Relaxed structures: Fm-3m HfO2(111) on F-43m CdTe(111)A

7 cells of HfO2(111) on 4 of CdTe(111)A, with [3-1-2] along [10-1]; the film is strained by −2.1% and −2.1% in the plane and +2.7% along its normal. The learned potential PET-MAD placed the film on the substrate, for up to three pairs of terminations. DFT then relaxed up to 6 Å on each side of the interface, with the rest of the substrate held and the rest of the film rigid, and the same atoms of each slab alone.

The interface (24 Cd, 49 Hf, 98 O and 24 Te atoms), relaxed in r2SCAN+rVV10:
195
Lattice="9.2304 0 0 -4.6152 7.9938 0 0 0 56" pbc="T T F"
Cd 4.575 2.646 6.861
Te 0.01 0.002 7.496
Te 4.629 0.021 7.725
Te 2.324 4 7.726
Te 6.877 3.972 7.668
Cd 2.152 1.244 8.749
Cd 7.095 1.246 8.744
Cd -0.046 5.311 8.736
Cd 4.617 5.52 8.745
Te 2.308 1.332 11.565
Te 6.923 1.332 11.565
Te 0 5.329 11.565
Te 4.615 5.329 11.565
Cd 0 2.665 12.507
Cd 4.615 2.665 12.507
Cd -2.308 6.662 12.507
Cd 2.308 6.662 12.507
Te 0 2.665 15.333
Te 4.615 2.665 15.333
Te -2.308 6.662 15.333
Te 2.308 6.662 15.333
Cd 0 0 16.275
Cd 4.615 0 16.275
Cd -2.308 3.997 16.275
Cd 2.308 3.997 16.275
Te 0 0 19.101
Te 4.615 0 19.101
Te -2.308 3.997 19.101
Te 2.308 3.997 19.101
Cd 2.308 1.332 20.043
Cd 6.923 1.332 20.043
Cd 0 5.329 20.043
Cd 4.615 5.329 20.043
Te 2.293 1.33 22.854
Te 6.909 1.333 22.854
Te -0.023 5.331 22.898
Te 4.591 5.322 22.854
Cd -0.013 2.648 23.827
Cd 4.603 2.656 23.792
Cd -2.347 6.667 23.828
Cd 2.305 6.666 23.827
Te 0.036 2.375 26.647
Te 4.594 2.65 26.62
Te -2.66 6.766 26.647
Te 2.495 6.852 26.65
Cd -2.105 4.067 26.91
Cd 2.128 4.153 26.906
Cd -0.109 7.738 26.906
O -1.444 3.821 29.596
O 1.919 4.858 29.597
O -0.661 7.247 29.599
O 7.163 0.39 29.689
O 1.293 1.509 29.691
O 5.198 6.032 29.689
O 4.55 2.643 29.78
Hf 3.24 6.448 30.447
Hf -2.707 7.6 30.448
Hf 5.227 0.743 30.517
Hf -0.729 1.872 30.451
Hf 2.567 3.007 30.518
Hf 5.859 4.179 30.516
Hf -0.065 5.307 30.483
O 0.548 3.424 31.236
O -2.001 5.72 31.237
O 1.261 6.78 31.237
O 4.551 7.972 31.198
O 3.232 1.067 31.279
O 6.575 2.29 31.277
O 3.848 4.574 31.278
O 5.235 0.727 32.654
O -0.696 1.858 32.667
O 2.55 3.009 32.654
O 5.869 4.193 32.655
O -0.064 5.308 32.681
O 3.24 6.485 32.667
O -2.736 7.58 32.667
Hf 3.223 1.112 33.436
Hf 6.54 2.259 33.435
Hf 0.585 3.399 33.438
Hf 3.889 4.558 33.435
Hf -2.043 5.7 33.438
Hf 1.265 6.825 33.437
Hf 4.551 7.972 33.442
O 7.182 0.369 34.219
O 1.266 1.502 34.219
O 4.551 2.643 34.18
O -1.389 3.779 34.199
O 1.922 4.925 34.198
O 5.205 6.058 34.219
O -0.726 7.22 34.198
O 3.232 1.12 35.672
O 6.529 2.262 35.672
O 0.595 3.404 35.672
O 3.892 4.546 35.672
O -2.042 5.688 35.672
O 1.254 6.83 35.672
O 4.551 7.972 35.672
Hf 7.188 0.359 36.437
Hf 1.254 1.501 36.437
Hf 4.551 2.643 36.437
Hf -1.383 3.785 36.437
Hf 1.914 4.927 36.437
Hf 5.21 6.069 36.437
Hf -0.724 7.211 36.437
O 5.21 0.74 37.201
O -0.724 1.881 37.201
O 2.573 3.023 37.201
O 5.87 4.165 37.201
O -0.064 5.307 37.201
O 3.232 6.449 37.201
O -2.702 7.591 37.201
O 7.188 0.359 38.659
O 1.254 1.501 38.659
O 4.551 2.643 38.659
O -1.383 3.785 38.659
O 1.914 4.927 38.659
O 5.21 6.069 38.659
O -0.724 7.211 38.659
Hf 5.21 0.739 39.424
Hf -0.724 1.881 39.424
Hf 2.573 3.023 39.424
Hf 5.87 4.165 39.424
Hf -0.064 5.307 39.424
Hf 3.232 6.449 39.424
Hf -2.701 7.591 39.424
O 3.232 1.12 40.187
O 6.529 2.262 40.187
O 0.595 3.404 40.187
O 3.892 4.546 40.187
O -2.042 5.688 40.187
O 1.254 6.83 40.187
O 4.551 7.972 40.187
O 5.21 0.74 41.646
O -0.724 1.882 41.646
O 2.573 3.024 41.646
O 5.87 4.166 41.646
O -0.064 5.308 41.646
O 3.232 6.45 41.646
O -2.702 7.592 41.646
Hf 3.232 1.12 42.41
Hf 6.529 2.262 42.41
Hf 0.595 3.404 42.41
Hf 3.892 4.546 42.41
Hf -2.042 5.688 42.41
Hf 1.254 6.83 42.41
Hf 4.551 7.972 42.41
O 7.188 0.359 43.174
O 1.254 1.501 43.174
O 4.551 2.643 43.174
O -1.383 3.785 43.174
O 1.914 4.927 43.174
O 5.21 6.069 43.174
O -0.724 7.211 43.174
O 3.233 1.121 44.642
O 6.53 2.263 44.642
O 0.596 3.405 44.642
O 3.893 4.547 44.642
O -2.041 5.689 44.642
O 1.255 6.831 44.642
O 4.552 7.973 44.642
Hf 7.188 0.356 45.406
Hf 1.254 1.498 45.406
Hf 4.551 2.64 45.406
Hf -1.383 3.782 45.406
Hf 1.914 4.924 45.406
Hf 5.211 6.066 45.406
Hf -0.723 7.208 45.406
O 5.212 0.74 46.179
O -0.722 1.882 46.179
O 2.574 3.024 46.179
O 5.871 4.166 46.179
O -0.063 5.308 46.179
O 3.234 6.45 46.179
O -2.7 7.592 46.179
O 7.19 0.36 47.589
O 1.256 1.502 47.589
O 4.553 2.644 47.589
O -1.381 3.786 47.589
O 1.915 4.928 47.589
O 5.212 6.07 47.589
O -0.722 7.212 47.589
Hf 5.213 0.737 48.353
Hf -0.721 1.879 48.353
Hf 2.575 3.021 48.353
Hf 5.872 4.163 48.353
Hf -0.062 5.305 48.353
Hf 3.235 6.447 48.353
Hf -2.699 7.589 48.353
O 3.233 1.122 49.191
O 6.53 2.264 49.191
O 0.596 3.406 49.191
O 3.892 4.548 49.191
O -2.042 5.69 49.191
O 1.255 6.832 49.191
O 4.552 7.974 49.191

The strained slab of Fm-3m HfO2(111) alone (49 Hf and 98 O atoms), relaxed in r2SCAN+rVV10:
147
Lattice="9.2304 0 0 -4.6152 7.9938 0 0 0 33.6" pbc="T T F"
O 7.187 0.357 7.029
O 1.252 1.5 7.029
O 4.549 2.641 7.029
O -1.385 3.783 7.029
O 1.912 4.925 7.029
O 5.208 6.068 7.029
O -0.726 7.21 7.029
Hf 5.206 0.738 7.861
Hf -0.727 1.88 7.861
Hf 2.569 3.022 7.861
Hf 5.866 4.164 7.861
Hf -0.068 5.306 7.861
Hf 3.229 6.448 7.861
Hf -2.705 7.59 7.861
O 3.23 1.119 8.628
O 6.527 2.261 8.628
O 0.593 3.403 8.628
O 3.889 4.545 8.628
O -2.045 5.687 8.628
O 1.252 6.828 8.628
O 4.549 7.97 8.628
O 5.207 0.739 10.039
O -0.727 1.88 10.04
O 2.57 3.023 10.039
O 5.867 4.165 10.04
O -0.068 5.306 10.04
O 3.229 6.449 10.039
O -2.705 7.59 10.04
Hf 3.229 1.119 10.812
Hf 6.525 2.261 10.812
Hf 0.591 3.403 10.812
Hf 3.888 4.545 10.812
Hf -2.046 5.687 10.812
Hf 1.251 6.829 10.812
Hf 4.547 7.971 10.812
O 7.185 0.358 11.58
O 1.251 1.5 11.58
O 4.548 2.642 11.58
O -1.386 3.784 11.58
O 1.911 4.926 11.58
O 5.207 6.068 11.58
O -0.727 7.21 11.58
O 3.228 1.12 13.049
O 6.525 2.262 13.049
O 0.591 3.404 13.049
O 3.888 4.546 13.049
O -2.046 5.688 13.049
O 1.25 6.83 13.049
O 4.547 7.972 13.049
Hf 7.184 0.358 13.814
Hf 1.251 1.5 13.814
Hf 4.547 2.642 13.814
Hf -1.387 3.784 13.814
Hf 1.91 4.926 13.814
Hf 5.207 6.068 13.814
Hf -0.727 7.21 13.814
O 5.207 0.739 14.578
O -0.727 1.881 14.578
O 2.569 3.023 14.578
O 5.866 4.165 14.578
O -0.068 5.307 14.578
O 3.229 6.449 14.578
O -2.705 7.591 14.578
O 7.184 0.358 16.036
O 1.25 1.5 16.036
O 4.547 2.642 16.036
O -1.387 3.784 16.036
O 1.91 4.926 16.036
O 5.206 6.068 16.036
O -0.727 7.21 16.036
Hf 5.207 0.739 16.801
Hf -0.727 1.881 16.801
Hf 2.569 3.023 16.801
Hf 5.866 4.165 16.801
Hf -0.068 5.307 16.801
Hf 3.229 6.449 16.801
Hf -2.705 7.591 16.801
O 3.228 1.12 17.564
O 6.525 2.262 17.564
O 0.591 3.404 17.564
O 3.888 4.545 17.564
O -2.046 5.687 17.564
O 1.251 6.83 17.564
O 4.547 7.971 17.564
O 5.206 0.739 19.023
O -0.727 1.881 19.023
O 2.569 3.023 19.023
O 5.866 4.165 19.023
O -0.068 5.307 19.023
O 3.229 6.449 19.023
O -2.705 7.591 19.023
Hf 3.228 1.12 19.787
Hf 6.525 2.262 19.787
Hf 0.591 3.404 19.787
Hf 3.888 4.545 19.787
Hf -2.046 5.687 19.787
Hf 1.251 6.829 19.787
Hf 4.547 7.971 19.787
O 7.184 0.358 20.551
O 1.25 1.5 20.551
O 4.547 2.642 20.551
O -1.387 3.784 20.551
O 1.91 4.926 20.551
O 5.207 6.068 20.551
O -0.727 7.21 20.551
O 3.23 1.12 22.019
O 6.526 2.262 22.019
O 0.592 3.404 22.019
O 3.889 4.546 22.019
O -2.045 5.688 22.019
O 1.252 6.83 22.019
O 4.548 7.972 22.019
Hf 7.185 0.355 22.783
Hf 1.251 1.497 22.783
Hf 4.547 2.639 22.783
Hf -1.387 3.781 22.783
Hf 1.91 4.923 22.783
Hf 5.207 6.065 22.783
Hf -0.727 7.207 22.783
O 5.208 0.739 23.556
O -0.726 1.881 23.556
O 2.57 3.023 23.556
O 5.867 4.165 23.556
O -0.067 5.307 23.556
O 3.23 6.449 23.556
O -2.704 7.591 23.556
O 7.186 0.359 24.966
O 1.252 1.501 24.966
O 4.549 2.643 24.966
O -1.385 3.785 24.966
O 1.912 4.927 24.966
O 5.208 6.069 24.966
O -0.726 7.211 24.966
Hf 5.209 0.736 25.73
Hf -0.725 1.878 25.73
Hf 2.571 3.02 25.73
Hf 5.868 4.162 25.73
Hf -0.066 5.304 25.73
Hf 3.231 6.446 25.73
Hf -2.703 7.588 25.73
O 3.229 1.122 26.568
O 6.526 2.264 26.568
O 0.592 3.406 26.568
O 3.889 4.548 26.568
O -2.045 5.689 26.568
O 1.251 6.831 26.568
O 4.548 7.973 26.568

The interface (24 Cd, 49 Hf, 98 O and 24 Te atoms), relaxed in r2SCAN+rVV10:
195
Lattice="9.2304 0 0 -4.6152 7.9938 0 0 0 56" pbc="T T F"
Te 4.694 0.045 6.689
Te 9.175 0.044 6.688
Te 6.935 3.925 6.685
Cd 2.319 0.763 7.893
Cd 6.935 1.339 7.911
Cd -0.489 5.624 7.893
Cd 5.13 5.624 7.899
Te 2.308 1.342 10.648
Te 6.923 1.333 10.729
Te 0.007 5.325 10.65
Te 4.607 5.325 10.651
Cd 0 2.665 11.607
Cd 4.615 2.665 11.607
Cd -2.308 6.662 11.607
Cd 2.308 6.662 11.607
Te 0 2.665 14.434
Te 4.615 2.665 14.434
Te -2.308 6.662 14.434
Te 2.308 6.662 14.434
Cd 0 0 15.376
Cd 4.615 0 15.376
Cd -2.308 3.997 15.376
Cd 2.308 3.997 15.376
Te 0 0 18.202
Te 4.615 0 18.202
Te -2.308 3.997 18.202
Te 2.308 3.997 18.202
Cd 2.308 1.332 19.144
Cd 6.923 1.332 19.144
Cd 0 5.329 19.144
Cd 4.615 5.329 19.144
Te 2.308 1.332 21.97
Te 6.923 1.332 21.97
Te 0 5.329 21.97
Te 4.615 5.329 21.97
Cd -0.007 2.659 22.823
Cd 4.619 2.662 22.763
Cd -2.311 6.655 22.858
Cd 2.333 6.679 23.192
Te 4.841 2.924 25.508
Te 0.28 2.862 25.598
Te -2.123 6.925 25.655
Cd -2.042 4.222 25.812
Te 2.503 6.926 26.228
Cd 4.67 0.407 26.849
Cd 2.588 4.113 26.859
Cd 0.419 0.377 26.991
Te 2.677 1.756 28.446
O 5.794 1.454 30.683
O 2.348 0.15 30.831
O 3.077 3.899 30.765
O 3.766 7.181 30.846
O -0.183 2.585 30.878
O 6.368 4.879 30.89
O 0.432 6.056 30.875
Hf 3.75 1.849 31.299
Hf 0.46 0.688 31.707
Hf 7.021 2.982 31.701
Hf 1.128 4.109 31.707
Hf 4.392 5.265 31.708
Hf -1.522 6.413 31.719
Hf 1.747 7.572 31.698
O 4.379 0.104 32.385
O 1.936 2.206 32.355
O 4.974 3.23 32.377
O -0.86 4.48 32.449
O 7.673 1.079 32.459
O 2.419 5.683 32.471
O -3.532 6.777 32.517
O 0.475 0.775 33.832
O 6.996 3.01 33.843
O 1.126 4.077 33.834
O 4.409 5.194 33.85
O -1.467 6.439 33.836
O 1.714 7.564 33.857
O 3.743 1.847 34.119
Hf 7.701 1.101 34.638
Hf -0.864 4.508 34.645
Hf 2.419 5.649 34.642
Hf -3.497 6.784 34.641
Hf -0.21 7.973 34.646
Hf 1.805 2.217 34.657
Hf 5.036 3.342 34.651
O 3.757 7.178 35.347
O 2.381 0.268 35.426
O 5.79 1.458 35.437
O -0.236 2.618 35.411
O 3.058 3.807 35.446
O -2.823 4.919 35.4
O 0.46 6 35.41
O 7.703 1.085 36.88
O 1.769 2.227 36.88
O 5.066 3.369 36.88
O -0.868 4.511 36.88
O 2.428 5.653 36.88
O -3.506 6.795 36.88
O -0.209 7.937 36.88
Hf 2.428 0.323 37.645
Hf 5.725 1.465 37.645
Hf -0.209 2.607 37.645
Hf 3.088 3.749 37.645
Hf 6.384 4.891 37.645
Hf 0.451 6.033 37.645
Hf 3.747 7.175 37.645
O 0.45 0.704 38.408
O 3.747 1.846 38.408
O 7.044 2.988 38.408
O 1.11 4.13 38.408
O 4.406 5.272 38.408
O -1.528 6.414 38.408
O 1.769 7.556 38.408
O 2.428 0.324 39.867
O 5.725 1.466 39.867
O -0.209 2.607 39.867
O 3.088 3.749 39.867
O 6.384 4.891 39.867
O 0.45 6.034 39.867
O 3.747 7.175 39.867
Hf 0.451 0.704 40.631
Hf 3.747 1.846 40.631
Hf 7.044 2.988 40.631
Hf 1.11 4.13 40.631
Hf 4.406 5.272 40.631
Hf -1.528 6.414 40.631
Hf 1.769 7.556 40.631
O 7.703 1.085 41.395
O 1.769 2.227 41.395
O 5.066 3.369 41.395
O -0.868 4.511 41.395
O 2.428 5.653 41.395
O -3.506 6.794 41.395
O -0.209 7.937 41.395
O 0.45 0.704 42.853
O 3.747 1.846 42.853
O 7.044 2.988 42.853
O 1.11 4.13 42.853
O 4.406 5.272 42.853
O -1.528 6.414 42.853
O 1.769 7.556 42.853
Hf 7.703 1.085 43.618
Hf 1.769 2.227 43.618
Hf 5.066 3.369 43.618
Hf -0.868 4.511 43.618
Hf 2.428 5.652 43.618
Hf -3.506 6.794 43.618
Hf -0.209 7.937 43.618
O 2.428 0.323 44.381
O 5.725 1.465 44.381
O -0.209 2.607 44.381
O 3.088 3.749 44.381
O 6.384 4.891 44.381
O 0.45 6.033 44.381
O 3.747 7.175 44.381
O 7.704 1.085 45.849
O 1.77 2.227 45.849
O 5.067 3.369 45.849
O -0.867 4.511 45.849
O 2.43 5.653 45.849
O -3.504 6.795 45.849
O -0.208 7.937 45.849
Hf 2.429 0.32 46.614
Hf 5.725 1.462 46.614
Hf -0.209 2.604 46.614
Hf 3.088 3.746 46.614
Hf 6.384 4.888 46.614
Hf 0.451 6.03 46.614
Hf 3.747 7.172 46.614
O 0.452 0.704 47.386
O 3.748 1.846 47.386
O 7.045 2.989 47.386
O 1.111 4.13 47.386
O 4.408 5.272 47.386
O -1.526 6.414 47.386
O 1.77 7.556 47.386
O 2.43 0.324 48.796
O 5.727 1.466 48.796
O -0.207 2.608 48.796
O 3.089 3.75 48.796
O 6.386 4.892 48.796
O 0.452 6.034 48.796
O 3.749 7.176 48.796
Hf 0.453 0.701 49.561
Hf 3.749 1.843 49.561
Hf 7.046 2.985 49.561
Hf 1.112 4.127 49.561
Hf 4.409 5.269 49.561
Hf -1.525 6.411 49.561
Hf 1.771 7.553 49.561
O 7.704 1.087 50.399
O 1.77 2.229 50.399
O 5.066 3.371 50.399
O -0.867 4.513 50.399
O 2.429 5.655 50.399
O -3.505 6.797 50.399
O -0.208 7.939 50.399
